Relaxed crystal structures

Cs2ZnF4 (Pnma), relaxed in r2SCAN:
{"group": "Pnma", "cell": {"a": 8.365, "b": 6.393, "c": 11.314}, "sites": [["Cs", "4c", 0.6469, 0.25, 0.4143], ["Cs", "4c", 0.9882, 0.25, 0.6913], ["Zn", "4c", 0.2245, 0.25, 0.4213], ["F", "4c", 0, 0.25, 0.4126], ["F", "4c", 0.3154, 0.25, 0.576], ["F", "8d", 0.3134, 0.0086, 0.35]]}

Rb2HgF4 (Fd-3m), relaxed in r2SCAN:
{"group": "Fd-3m", "origin": 2, "cell": {"a": 10.773}, "sites": [["Rb", "16d", 0.5, 0.5, 0.5], ["Hg", "8a", 0.125, 0.125, 0.125], ["F", "32e", 0.2432, 0.2432, 0.2432]]}

Na2HgF4 (Fd-3m), relaxed in r2SCAN:
{"group": "Fd-3m", "origin": 2, "cell": {"a": 9.424}, "sites": [["Na", "16d", 0.5, 0.5, 0.5], ["Hg", "8a", 0.125, 0.125, 0.125], ["F", "32e", 0.2593, 0.2593, 0.2593]]}

Na2HgF4 (Pnma), relaxed in r2SCAN:
{"group": "Pnma", "cell": {"a": 9.728, "b": 6.653, "c": 5.78}, "sites": [["Na", "4a", 0, 0, 0], ["Na", "4c", 0.325, 0.25, -0.0688], ["Hg", "4c", 0.1719, 0.25, 0.4312], ["F", "4c", 0.0387, 0.25, 0.7425], ["F", "4c", 0.4603, 0.25, 0.248], ["F", "8d", 0.2137, 1.0018, 0.1524]]}

Rb2PbF4 (Pnma), relaxed in r2SCAN:
{"group": "Pnma", "cell": {"a": 7.739, "b": 5.99, "c": 12.712}, "sites": [["Rb", "4c", 0.5957, 0.25, 0.4164], ["Rb", "4c", 1.0457, 0.25, 0.7459], ["Pb", "4c", 0.1067, 0.25, 0.4541], ["F", "4c", 0.9753, 0.25, 0.2954], ["F", "4c", 0.3183, 0.25, 0.5915], ["F", "8d", 0.2739, -0.0076, 0.3951]]}

Rb2BaF4 (I-42d), relaxed in r2SCAN:
{"group": "I-42d", "cell": {"a": 8.1, "c": 8.22}, "sites": [["Rb", "8d", 0.6082, 0.25, 0.125], ["Ba", "4a", 0, 0, 0], ["F", "16e", 0.0687, 0.8197, 0.2827]]}

Cs2BaF4 (Pbam), relaxed in r2SCAN:
{"group": "Pbam", "cell": {"a": 7.215, "b": 11.95, "c": 4.172}, "sites": [["Cs", "4h", 0.0554, 0.3214, 0.5], ["Ba", "2a", 0, 0, 0], ["F", "4h", 0.2082, 0.0442, 0.5], ["F", "4g", 0.3496, 0.3063, 0]]}
